Relaxed structures from a DFT study of the I2 stacking fault on (0001) in a random wurtzite Ga0.25In0.75N alloy

They can include metastable forms and reference structures, such as a clean host or a free molecule. Learned potentials proposed many of the starting structures, and made any amorphous part.

The alloy (18 Ga, 54 In and 72 N atoms), relaxed in r2SCAN:
144
Lattice="10.3621 -5.9825 0 0 11.9651 0 1.727 -0.9971 16.7893" pbc="T T T"
In 8.627 -4.978 0.325
In 10.264 -1.968 0.269
In 1.762 1.009 0.302
Ga 8.548 0.958 0.3
In 10.297 3.926 0.343
In 3.504 3.971 0.336
In 1.65 7.01 0.272
In 5.21 7.024 0.346
In 3.542 -1.936 0.355
Ga 6.899 -1.893 0.353
Ga 5.293 0.947 0.412
In 6.936 3.904 0.409
N 6.792 -1.951 2.34
N 8.497 1.056 2.303
N 10.288 -1.987 2.425
N 5.348 0.934 2.407
N 1.771 1.043 2.446
N 1.683 7.058 2.413
N 3.609 -1.856 2.52
N 3.508 4.009 2.48
N 10.231 4.077 2.509
N 8.615 6.8 2.485
N 5.193 6.941 2.477
N 7.046 3.855 2.576
In 6.927 -3.98 3.135
In 10.339 -4.017 3.135
In 1.722 -0.979 3.126
Ga 5.263 -0.944 3.094
In 8.539 -0.948 3.108
Ga 6.911 1.945 3.11
In 3.577 1.973 3.126
In 10.25 2.013 3.11
In 1.713 5.009 3.098
In 3.47 8.03 3.111
In 5.29 4.941 3.224
Ga 8.598 4.948 3.177
N 5.344 -0.928 5.106
N 6.783 1.905 5.142
N 1.727 5.031 5.249
N 8.507 5.018 5.167
N 3.484 7.982 5.247
N 10.384 -3.971 5.272
N 1.728 -0.96 5.279
N 8.48 -0.951 5.276
N 10.294 1.982 5.251
N 3.622 2.099 5.298
N 6.928 7.823 5.3
N 5.367 4.899 5.394
In 5.232 -2.956 5.913
In 3.542 0.02 5.894
Ga 6.898 0.047 5.861
Ga 5.251 2.986 5.917
In 8.516 2.969 5.908
In 3.544 5.957 5.941
Ga 6.951 5.965 5.941
In 1.708 8.957 5.927
In 8.626 -3.005 6.008
In 10.3 -0.026 5.999
In 1.782 3.016 5.957
In 10.281 5.968 5.964
N 7.025 0.069 7.871
N 5.188 3.03 7.9
N 7.063 6.065 7.931
N 5.205 -2.96 8.075
N 3.432 0.011 8.05
N 8.623 2.815 8.084
N 1.6 3.102 8.112
N 3.477 6.011 8.075
N 10.201 5.999 8.14
N 1.701 8.933 8.059
N 8.767 -3.085 8.182
N 10.231 -0.114 8.17
In 6.99 -1.95 8.69
Ga 8.629 0.938 8.68
In 1.652 1.038 8.725
In 5.231 1.019 8.662
In 6.935 4.031 8.692
Ga 10.329 -2.014 8.767
In 10.334 3.938 8.791
In 3.439 4.005 8.776
In 1.688 6.928 8.8
In 5.257 6.965 8.775
Ga 8.617 6.975 8.751
In 3.419 9.958 8.8
N 10.345 -1.991 10.711
N 8.648 0.973 10.653
N 8.484 6.884 10.747
N 6.869 -2.001 10.825
N 5.142 1.043 10.82
N 1.686 1.034 10.858
N 6.926 4.136 10.859
N 10.521 3.873 10.953
N 3.406 4.164 10.952
N 5.176 6.818 10.967
N 1.863 7.026 10.954
N 3.318 9.887 10.969
In 8.633 -3.024 11.479
In 6.909 0.022 11.495
In 10.396 -0.004 11.518
In 8.641 2.962 11.474
In 5.171 3.077 11.54
Ga 6.893 5.984 11.515
In 10.32 5.954 11.529
In 5.154 8.916 11.54
In 3.402 0 11.578
In 1.673 3.033 11.603
Ga 3.444 6.025 11.585
Ga 1.753 8.881 11.596
N 6.965 6.034 13.49
N 8.783 -2.874 13.64
N 6.925 0.03 13.62
N 8.652 2.93 13.615
N 3.314 6.045 13.575
N 1.719 8.759 13.576
N 10.474 -5.925 13.692
N 5.212 -2.941 13.681
N 10.476 -0.125 13.698
N 3.308 0.086 13.747
N 5.152 3.016 13.681
N 1.554 2.929 13.787
In 8.691 -4.902 14.342
In 3.362 4.005 14.305
In 6.946 4.019 14.294
In 10.407 3.959 14.266
Ga 1.676 6.908 14.291
In 5.157 6.968 14.261
In 3.387 9.943 14.319
In 6.981 -1.96 14.375
Ga 10.352 -1.983 14.389
In 8.702 0.934 14.389
Ga 1.685 1.026 14.352
In 5.183 0.989 14.384
N 11.881 0.896 16.307
N 1.733 1.002 16.314
N 10.209 -1.908 16.402
N 3.451 3.965 16.449
N 6.978 4.006 16.44
N 10.326 3.982 16.401
N 5.17 7.005 16.417
N 8.647 -4.759 16.507
N 7.052 -1.897 16.535
N 5.399 0.884 16.544
N 8.63 0.855 16.539
N 3.437 9.921 16.473

The alloy (18 Ga, 54 In and 72 N atoms), relaxed in r2SCAN:
144
Lattice="10.3621 -5.9825 0 0 11.9651 0 -1.727 -0.9971 16.7946" pbc="T T T"
In 8.636 -4.963 0.326
In 3.531 -1.957 0.349
In 10.279 -1.966 0.275
In 1.752 0.996 0.295
Ga 8.553 0.969 0.279
In 10.31 3.929 0.334
In 3.494 3.952 0.333
In 1.657 6.989 0.292
In 5.201 7.028 0.336
Ga 6.889 -1.873 0.352
Ga 5.277 0.947 0.412
In 6.931 3.918 0.394
N 6.774 -1.9 2.344
N 8.511 1.084 2.267
N 5.325 0.935 2.414
N 1.741 1.005 2.433
N -0.041 4.008 2.434
N 1.701 7.003 2.442
N 8.635 -5.125 2.489
N 3.59 -1.918 2.51
N 3.499 3.95 2.473
N 5.195 6.954 2.465
N -0.104 10.063 2.499
N 7.04 3.898 2.564
In 6.925 -3.936 3.086
Ga 5.196 -0.95 3.102
In 8.558 -0.92 3.061
Ga 6.92 1.968 3.052
Ga 8.625 4.973 3.137
In -0.087 7.996 3.086
In 1.749 -0.998 3.163
In 3.524 1.923 3.158
In 0.003 1.989 3.169
In 5.245 4.949 3.193
In 1.756 4.967 3.18
In 3.47 7.983 3.178
N 6.865 1.979 5.032
N 5.044 -0.936 5.115
N 8.636 5.042 5.11
N 6.936 -3.937 5.235
N 8.63 -0.931 5.211
N 0.014 7.974 5.222
N 1.87 -0.95 5.334
N 3.333 1.902 5.338
N 0.149 2.118 5.329
N 5.073 5.006 5.348
N 3.463 7.801 5.335
N 1.906 4.895 5.37
In 8.593 3.001 5.832
In 0.04 0.034 5.916
Ga 3.473 0.017 5.915
In 6.833 0.004 5.917
In 5.133 2.933 5.94
In 0.084 5.954 5.932
In 5.167 -2.975 5.958
In 8.674 -2.929 5.966
Ga 1.789 2.994 5.962
Ga 3.487 5.948 5.99
In 6.874 6.008 5.957
In 1.756 8.955 5.978
N 3.605 0.039 7.91
N 1.729 3.033 7.938
N 8.598 2.965 7.98
N 3.596 6.056 7.969
N 5.315 -3.081 8.144
N 8.505 -2.865 8.114
N 6.781 -0.104 8.109
N -0.045 0.015 8.068
N 5.206 2.798 8.107
N 0.017 6.009 8.066
N 6.767 6.017 8.134
N 1.739 8.976 8.129
In 8.559 -4.919 8.749
In 3.535 -1.979 8.706
Ga 6.868 -1.999 8.744
Ga 5.195 0.925 8.696
In 1.785 1.001 8.651
In 3.502 4.012 8.699
Ga 5.167 6.979 8.738
In 8.589 0.961 8.763
In -0.02 4.011 8.79
In 6.897 3.956 8.788
In 1.793 6.939 8.809
In -0.053 9.952 8.79
N 6.885 -1.982 10.693
N 5.205 0.968 10.665
N 5.033 6.888 10.74
N 3.418 -2.01 10.838
N 1.692 1.036 10.811
N 8.591 -4.94 10.875
N 8.77 1.049 10.928
N 7.072 3.879 10.948
N 3.479 4.13 10.866
N -0.051 4.164 10.959
N 1.72 6.809 10.989
N -0.142 9.885 10.96
In 5.185 -3.024 11.487
In 3.459 0.018 11.492
In 6.952 -0.003 11.524
In 5.197 2.96 11.478
In 1.718 3.071 11.534
Ga 3.446 5.981 11.519
In 6.864 5.957 11.535
In 1.695 8.914 11.535
In 8.573 -2.939 11.606
In -0.051 -0.001 11.572
Ga 8.659 2.898 11.595
Ga -0.017 6.026 11.585
N 3.516 6.034 13.494
N 5.33 -2.872 13.647
N 3.47 0.03 13.618
N 8.623 2.775 13.573
N 5.201 2.933 13.62
N -0.146 6.044 13.57
N 7.024 -0.124 13.705
N -0.149 0.085 13.739
N 1.698 3.013 13.675
N 7.017 6.043 13.697
N 1.756 9.021 13.676
N 8.46 -3.049 13.786
Ga 8.593 -4.952 14.348
Ga 8.588 0.926 14.297
In -0.091 4.005 14.3
In 3.488 4.017 14.294
In 6.955 3.963 14.273
In 1.698 6.964 14.253
In -0.067 9.942 14.31
In 3.521 -1.96 14.375
Ga 6.899 -1.983 14.397
In 5.243 0.934 14.391
In 1.724 0.986 14.38
In 5.236 7.067 14.355
N 8.645 -4.973 16.309
N 8.442 0.895 16.312
N 6.759 -1.907 16.411
N 0.003 3.961 16.44
N 3.509 4.006 16.442
N 6.879 3.991 16.41
N 1.705 6.993 16.407
N 5.19 -4.749 16.523
N 3.583 -1.897 16.536
N 1.933 0.874 16.537
N 5.167 0.859 16.543
N -0.013 9.917 16.457

The alloy (18 Ga, 54 In and 72 N atoms), relaxed in r2SCAN:
144
Lattice="10.3621 -5.9825 0 0 11.9651 0 0 1.9942 16.7912" pbc="T T T"
In 3.54 -1.959 0.345
In 10.28 -1.965 0.266
Ga 6.898 -1.891 0.346
In 1.759 1.005 0.302
Ga 8.55 0.967 0.298
In 10.295 3.925 0.313
In 3.493 3.96 0.325
In 1.659 7.01 0.302
In 8.621 6.996 0.329
Ga 5.29 0.935 0.421
In 6.923 3.912 0.401
In 5.2 7.023 0.351
N 6.803 -1.939 2.328
N 8.499 1.081 2.302
N 10.331 -1.974 2.422
N 5.348 0.9 2.428
N 1.76 1.03 2.449
N 3.481 3.969 2.46
N 10.226 4.081 2.466
N 8.6 6.824 2.495
N 5.186 6.935 2.48
N 1.705 7.067 2.455
N 3.602 10.054 2.503
N 7.013 3.88 2.569
In 10.338 -4.003 3.136
Ga 5.24 -1.004 3.097
In 8.567 -0.938 3.061
In 3.574 1.943 3.133
Ga 6.903 1.968 3.099
In 10.256 2.036 3.111
Ga 8.599 4.95 3.136
In 1.744 5.018 3.141
In 6.903 8.012 3.133
In 1.726 10.96 3.09
In 5.226 4.932 3.219
In 3.497 8.009 3.212
N 5.218 -1.168 5.105
N 6.762 2.03 5.112
N 8.585 4.993 5.102
N 8.649 -0.966 5.209
N 1.758 10.957 5.231
N 0.011 2.047 5.285
N 3.624 2.036 5.31
N 10.337 2.038 5.251
N 1.879 5.111 5.314
N 6.797 8.021 5.301
N 5.055 4.907 5.382
N 3.626 7.896 5.387
In 3.531 -0.038 5.911
In 6.875 -0.006 5.919
In 1.814 3.032 5.937
Ga 5.207 3.009 5.921
In 8.539 2.991 5.927
In 10.344 5.964 5.888
In 1.792 8.938 5.945
Ga 5.213 8.974 5.924
In 8.583 -2.965 5.99
In 0.027 6.013 5.964
Ga 3.505 5.996 5.977
In 6.853 5.961 5.954
N 5.336 3.035 7.913
N 3.449 6.034 7.949
N 5.323 9.079 7.916
N 10.336 5.942 8.026
N 7.034 -0.094 8.113
N 3.486 -0.005 8.074
N 10.225 0.11 8.113
N 8.5 2.885 8.116
N 1.71 3.01 8.089
N 6.927 5.808 8.119
N 1.737 8.995 8.076
N 8.487 -2.957 8.159
Ga 6.888 -1.986 8.733
In 5.264 1.014 8.693
Ga 8.588 0.984 8.733
Ga 6.921 3.925 8.699
In 3.528 4.006 8.669
In 5.223 7.034 8.682
In 10.296 -1.942 8.753
In 1.702 0.971 8.781
In 10.31 3.939 8.782
In 8.631 6.945 8.802
In 1.694 6.997 8.795
In 3.517 9.936 8.791
N 6.754 -2.08 10.734
N 8.609 1.006 10.685
N 6.932 3.963 10.666
N 5.143 0.984 10.827
N 3.425 4.034 10.825
N 10.322 -1.949 10.88
N 5.203 7.133 10.852
N 0.131 10.02 10.941
N 1.592 0.91 10.955
N 8.8 6.873 10.961
N 1.672 7.156 10.964
N 3.445 9.805 10.976
In 8.588 -3.011 11.53
In 3.425 -0.059 11.539
In 6.908 -0.03 11.484
In 5.189 3.009 11.495
In 8.674 2.985 11.524
In 6.918 5.957 11.471
In 3.447 6.071 11.536
Ga 5.169 8.978 11.513
In 10.296 0.051 11.608
In 1.68 2.989 11.573
Ga 1.71 9.019 11.585
Ga 0.028 11.874 11.596
N 5.241 9.026 13.485
N 7.058 0.119 13.644
N 5.2 3.019 13.62
N 10.354 5.768 13.578
N 6.923 5.922 13.614
N 1.583 9.039 13.57
N 8.744 -2.929 13.692
N 3.485 0.048 13.679
N 8.75 2.866 13.703
N 1.581 3.077 13.743
N 3.425 6.006 13.679
N 10.188 -0.058 13.791
Ga 10.319 -1.964 14.35
In 6.96 -1.91 14.346
In 1.662 0.971 14.316
Ga 10.314 3.915 14.295
In 1.637 7.002 14.301
In 5.217 7.012 14.292
In 8.677 6.955 14.262
In 3.428 9.955 14.254
In 5.252 1.03 14.375
Ga 8.626 1.01 14.398
In 6.972 3.926 14.393
In 3.456 3.978 14.381
N 10.163 3.88 16.31
N 0.005 3.994 16.315
N 8.486 1.085 16.411
N 1.728 6.969 16.443
N 5.238 6.999 16.437
N 8.59 6.981 16.399
N 3.439 9.983 16.404
N 6.911 -1.768 16.509
N 5.32 1.087 16.535
N 6.897 3.846 16.546
N 3.672 3.865 16.543
N 1.715 12.911 16.468

The alloy (18 Ga, 54 In and 72 N atoms), relaxed in r2SCAN:
144
Lattice="10.3621 -5.9825 0 0 11.9651 0 -1.727 0.9971 16.787" pbc="T T T"
In 8.619 -4.97 0.339
In 10.274 -1.965 0.274
In 1.77 1.01 0.306
Ga 8.553 0.966 0.297
In 10.305 3.921 0.336
In 3.505 3.961 0.313
In 1.657 6.999 0.31
In 5.202 7.028 0.32
In 3.543 -1.944 0.359
Ga 6.891 -1.88 0.358
Ga 5.286 0.955 0.401
In 6.922 3.915 0.415
N 8.506 1.068 2.294
N 6.773 -1.919 2.351
N 5.34 0.95 2.387
N -0.047 3.994 2.431
N 3.516 3.978 2.447
N 5.181 6.954 2.438
N 3.61 -1.881 2.525
N 1.782 1.034 2.457
N 8.587 6.814 2.507
N 1.703 7.023 2.47
N -0.119 10.043 2.496
N 7.01 3.884 2.59
In 6.879 -3.95 3.128
In 1.732 -0.993 3.122
Ga 5.229 -0.905 3.1
In 8.553 -0.948 3.075
In -0.023 1.955 3.12
Ga 6.912 1.955 3.079
Ga 8.608 4.934 3.147
In 1.757 4.958 3.141
In -0.101 7.985 3.124
In 3.584 1.971 3.16
In 5.228 4.984 3.224
In 3.491 8.015 3.164
N 5.183 -0.786 5.102
N 6.8 1.928 5.068
N 8.602 4.944 5.11
N 8.607 -1.039 5.223
N 1.763 -1.002 5.267
N 0.008 1.968 5.253
N 3.643 2.098 5.343
N 1.909 4.855 5.309
N -0.012 7.908 5.267
N 3.589 7.922 5.314
N 6.749 7.94 5.293
N 5.078 5.097 5.393
In 3.544 -1.981 5.919
In 1.817 1.041 5.925
Ga 5.23 1.048 5.869
In 8.542 0.978 5.94
In 6.849 3.946 5.874
In 0.031 3.991 5.926
In 1.786 6.923 5.935
In 8.583 6.955 5.884
In -0.007 9.961 5.922
In 6.807 -1.963 5.954
Ga 3.549 3.987 5.977
Ga 5.171 6.994 5.984
N 5.32 1.063 7.895
N 3.62 3.918 7.964
N 6.811 3.911 8.044
N 8.618 6.988 8.031
N 5.219 7.138 7.975
N 6.711 -1.894 8.135
N 8.459 0.915 8.092
N 1.756 0.978 8.074
N -0.02 4.01 8.074
N 1.715 6.933 8.078
N -0.005 9.934 8.076
N 3.575 9.898 8.09
Ga 5.22 2.935 8.62
In 8.538 -2.937 8.715
In 3.569 0.007 8.67
Ga 6.83 0.017 8.691
In 1.777 3.022 8.71
In 3.53 5.981 8.702
In 6.889 5.958 8.735
Ga 5.161 8.971 8.738
In 8.591 2.959 8.795
In -0.075 6.018 8.81
In 1.769 8.942 8.809
In -0.015 11.963 8.791
N 5.213 2.954 10.606
N 6.862 0.015 10.652
N 5.053 8.86 10.74
N 3.433 -0.03 10.812
N 8.583 -2.949 10.853
N 1.691 3.042 10.862
N 7.074 5.864 10.912
N 3.493 6.109 10.874
N 8.77 3.043 10.952
N -0.074 6.172 10.982
N 1.717 8.811 10.998
N -0.128 11.889 10.967
In 5.187 -1.047 11.482
In 3.472 2.005 11.467
In 6.947 1.986 11.515
In 5.212 4.936 11.469
In 1.708 5.087 11.54
In 6.874 7.931 11.539
Ga 3.449 7.969 11.51
In 1.706 10.915 11.547
In 8.549 -0.948 11.597
In -0.061 2.002 11.584
Ga 8.665 4.899 11.59
Ga -0.019 8.029 11.609
N 3.516 8.032 13.487
N 5.334 -0.88 13.639
N 3.482 2.023 13.598
N 8.625 4.775 13.574
N 5.209 4.92 13.609
N -0.143 8.045 13.587
N 7.022 -3.935 13.699
N 1.76 -0.942 13.686
N 7.026 1.867 13.696
N -0.151 2.082 13.75
N 1.695 5.018 13.682
N 8.455 -1.059 13.784
In 5.239 -2.906 14.344
Ga 8.587 2.922 14.297
In -0.097 6.003 14.302
In 3.498 6.011 14.275
In 6.954 5.952 14.281
In 1.702 8.963 14.258
In -0.066 11.94 14.321
Ga 8.592 -2.961 14.358
In 3.53 0.038 14.369
Ga 6.898 0.012 14.395
In 5.249 2.927 14.388
In 1.734 2.983 14.356
N 8.64 -2.987 16.324
N 8.439 2.884 16.313
N 6.757 0.088 16.409
N -0.001 5.963 16.445
N 3.521 6.002 16.42
N 6.871 5.979 16.417
N 1.702 8.998 16.412
N 5.191 -2.754 16.508
N 3.593 0.101 16.529
N 1.943 2.874 16.515
N 5.177 2.857 16.537
N -0.013 11.918 16.474

The alloy (18 Ga, 54 In and 72 N atoms), relaxed in r2SCAN:
144
Lattice="10.3621 -5.9825 0 0 11.9651 0 0 -1.9942 16.7911" pbc="T T T"
In 8.619 -4.968 0.33
In 10.276 -1.972 0.266
In 1.766 1.014 0.308
Ga 8.554 0.968 0.291
In 10.302 3.922 0.332
In 3.5 3.958 0.316
In 1.658 6.997 0.312
In 5.202 7.026 0.324
In 3.544 -1.95 0.362
Ga 6.892 -1.885 0.353
Ga 5.288 0.953 0.402
In 6.924 3.915 0.411
N 6.78 -1.929 2.346
N 8.509 1.074 2.29
N 10.312 -2.008 2.42
N 5.347 0.946 2.392
N 3.502 3.969 2.449
N 5.18 6.944 2.441
N 8.583 -5.149 2.493
N 3.614 -1.892 2.531
N 1.772 1.043 2.459
N 10.238 4.063 2.493
N 1.705 7.017 2.471
N 7.015 3.884 2.586
In 6.879 -3.961 3.134
In 10.324 -4.037 3.145
In 1.732 -0.989 3.102
Ga 5.242 -0.917 3.093
In 8.563 -0.946 3.052
Ga 6.919 1.96 3.085
In 10.267 2.005 3.122
In 1.738 4.949 3.14
Ga 8.606 4.949 3.145
In 3.584 1.961 3.16
In 5.224 4.965 3.21
In 3.494 8 3.176
N 5.214 -0.809 5.093
N 6.811 1.944 5.088
N 8.601 4.983 5.106
N 1.765 -0.983 5.241
N 8.637 -1.015 5.19
N 6.728 -4.038 5.299
N 10.333 -4.036 5.284
N 3.651 2.079 5.344
N 1.863 4.845 5.306
N 0.008 7.926 5.265
N 3.601 7.902 5.334
N 5.057 5.049 5.37
In 3.541 -1.976 5.875
In 6.868 -1.966 5.928
Ga 5.248 1.019 5.859
In 8.566 0.989 5.934
In 1.815 1.051 5.926
In 6.866 3.978 5.885
In 10.356 4.004 5.891
In 1.79 6.915 5.948
In 8.539 -5 5.97
In 0 3.969 5.963
Ga 3.503 3.974 5.953
Ga 5.171 6.923 5.982
N 5.369 0.924 7.876
N 3.449 3.941 7.916
N 3.496 -2.015 8.034
N 10.353 4.025 8.039
N 5.291 6.883 7.969
N 10.193 -2.072 8.116
N 7.018 -1.917 8.097
N 8.517 0.95 8.091
N 1.736 1.025 8.071
N 6.961 4.14 8.062
N 1.728 6.935 8.096
N 8.448 -4.887 8.155
In 10.29 -5.903 8.726
In 5.261 -3.041 8.684
Ga 8.569 -2.975 8.736
In 3.531 0.025 8.679
Ga 6.935 -0.03 8.677
In 5.232 2.982 8.66
Ga 6.879 5.993 8.729
In 10.311 -0.024 8.803
In 1.685 3.041 8.78
In 8.643 2.99 8.785
In 3.507 5.922 8.762
In 1.721 8.976 8.776
N 6.924 -0.005 10.649
N 8.6 -2.972 10.691
N 6.764 5.891 10.733
N 5.142 -3.038 10.823
N 3.425 0.047 10.837
N 5.201 3.122 10.839
N 10.319 -5.927 10.863
N 8.803 2.892 10.951
N 1.67 3.187 10.955
N 3.443 5.813 10.959
N 0.129 6.044 10.959
N 1.598 8.9 10.955
In 6.913 -4.028 11.496
In 5.192 -0.998 11.469
In 8.668 -0.991 11.527
In 6.926 1.977 11.481
In 3.437 2.087 11.533
Ga 5.168 4.98 11.493
In 8.597 4.969 11.538
In 3.417 7.908 11.547
In 10.296 -3.926 11.603
In 1.673 -0.99 11.578
Ga 1.709 5.039 11.594
Ga 0.032 7.899 11.601
N 5.237 5.037 13.474
N 7.059 -3.869 13.65
N 5.205 -0.973 13.6
N 10.356 1.786 13.583
N 6.93 1.938 13.618
N 1.585 5.053 13.577
N 8.752 -1.12 13.706
N 1.578 -0.911 13.745
N 3.421 2.022 13.675
N 8.746 5.047 13.698
N 3.482 8.025 13.686
N 10.187 -4.046 13.788
Ga 10.316 -0.069 14.298
In 1.635 3.014 14.304
In 5.217 3.022 14.283
In 8.681 2.967 14.277
In 3.428 5.967 14.261
In 6.959 6.066 14.342
In 1.664 8.951 14.329
Ga 10.32 -5.951 14.353
In 5.251 -2.957 14.375
Ga 8.626 -2.977 14.399
In 6.971 -0.061 14.386
In 3.46 -0.011 14.362
N 10.17 -0.108 16.315
N 0.005 0.001 16.316
N 8.485 -2.904 16.413
N 1.726 2.972 16.446
N 5.244 3.009 16.427
N 8.598 2.99 16.413
N 3.429 6.003 16.414
N 6.914 -5.749 16.505
N 5.318 -2.893 16.536
N 3.67 -0.12 16.521
N 6.904 -0.134 16.537
N 1.717 8.928 16.484

The alloy (18 Ga, 54 In and 72 N atoms), relaxed in r2SCAN:
144
Lattice="10.3621 -5.9825 0 0 11.9651 0 1.727 0.9971 16.7941" pbc="T T T"
In 10.273 -1.967 0.265
In 1.763 1.01 0.31
Ga 8.553 0.967 0.287
In 10.304 3.925 0.328
In 3.499 3.962 0.314
In 1.657 6.996 0.304
In 5.2 7.026 0.32
In 8.621 6.999 0.332
In 3.54 -1.949 0.363
Ga 6.892 -1.884 0.355
Ga 5.288 0.953 0.402
In 6.926 3.915 0.408
N 6.78 -1.929 2.349
N 8.507 1.07 2.284
N 10.304 -1.992 2.417
N 5.343 0.944 2.391
N 3.498 3.981 2.446
N 5.173 6.945 2.44
N 1.767 1.036 2.46
N 10.24 4.071 2.486
N 8.592 6.821 2.497
N 1.7 7.018 2.458
N 3.604 10.076 2.531
N 7.019 3.881 2.588
In 10.331 -4.016 3.139
Ga 5.235 -0.923 3.092
In 8.555 -0.94 3.071
In 3.577 1.969 3.14
Ga 6.919 1.952 3.082
In 10.265 2.012 3.103
In 1.732 4.958 3.142
Ga 8.612 4.95 3.146
In 6.878 7.999 3.126
In 1.725 10.974 3.125
In 5.228 4.965 3.209
In 3.481 8.002 3.172
N 5.204 -0.826 5.09
N 6.811 1.915 5.083
N 8.609 4.985 5.111
N 8.614 -1.003 5.219
N 10.37 1.962 5.234
N 10.362 -3.985 5.276
N 3.636 2.098 5.315
N 1.855 4.859 5.306
N 3.572 7.9 5.329
N 6.737 7.897 5.291
N 1.751 10.974 5.272
N 5.078 5.041 5.374
Ga 5.212 1.017 5.825
In 6.852 -2.004 5.927
In 8.592 1.014 5.95
In 1.82 1.056 5.919
In 6.884 3.944 5.872
Ga 3.502 3.993 5.939
In 10.34 3.994 5.934
In 8.59 6.983 5.941
In 3.538 9.984 5.898
In 10.351 -1.975 6.001
In 1.755 6.921 5.958
Ga 5.15 6.929 5.959
N 5.228 0.949 7.814
N 3.448 3.991 7.905
N 5.179 6.921 7.925
N 7.007 -2.081 8.092
N 1.743 1.031 8.06
N 8.747 1.081 8.117
N 7.083 3.902 8.054
N 10.254 3.94 8.098
N 1.566 6.889 8.113
N 8.678 7.138 8.112
N 3.484 9.93 8.057
N 10.176 -1.882 8.179
In 5.204 2.965 8.622
In 3.484 -0.001 8.74
In 6.965 -0.01 8.676
Ga 8.681 2.961 8.727
In 1.664 3.074 8.709
In 3.413 5.982 8.74
In 6.955 5.979 8.717
Ga 8.613 -2.972 8.774
Ga 10.299 0.024 8.753
In 10.383 5.983 8.785
In 1.701 8.946 8.777
In 5.22 8.891 8.793
N 10.328 0.025 10.703
N 8.674 2.984 10.691
N 8.498 -3.076 10.772
N 6.852 -0.021 10.814
N 1.694 3.05 10.846
N 5.126 3.017 10.788
N 3.34 -0.079 10.925
N 6.93 6.115 10.885
N 3.4 6.159 10.924
N 1.873 9.03 10.94
N 10.542 5.887 10.953
N 5.171 8.795 10.982
In 10.335 -4 11.542
In 5.148 -1.069 11.548
In 8.627 -1.016 11.495
In 6.911 2.016 11.466
In 10.416 2.003 11.539
In 8.667 4.974 11.495
In 5.159 5.056 11.52
Ga 6.9 7.972 11.522
In 3.394 1.988 11.575
In 1.661 5.044 11.6
Ga 3.44 8.013 11.587
Ga 1.772 10.886 11.584
N 6.966 8.032 13.496
N 6.927 2.025 13.599
N 8.663 4.933 13.631
N 3.311 8.035 13.57
N 1.728 10.758 13.571
N 10.477 -3.924 13.702
N 5.211 -0.949 13.685
N 8.782 -0.871 13.65
N 10.483 1.874 13.713
N 3.304 2.078 13.741
N 5.147 5.004 13.665
N 1.551 4.927 13.785
In 8.69 -2.902 14.346
In 3.392 -0.024 14.328
In 3.363 5.999 14.301
In 6.941 6.01 14.282
In 10.417 5.96 14.278
Ga 1.685 8.905 14.298
In 5.15 8.959 14.262
In 6.976 0.04 14.378
Ga 10.353 0.015 14.398
In 8.698 2.931 14.385
Ga 1.687 3.024 14.357
In 5.182 2.979 14.37
N 11.897 2.887 16.314
N 1.734 2.996 16.32
N 10.209 0.088 16.411
N 3.452 5.962 16.441
N 6.97 5.999 16.427
N 10.326 5.983 16.415
N 5.155 8.997 16.414
N 8.642 -2.757 16.511
N 7.044 0.098 16.539
N 5.393 2.872 16.528
N 8.629 2.856 16.537
N 3.444 11.92 16.478
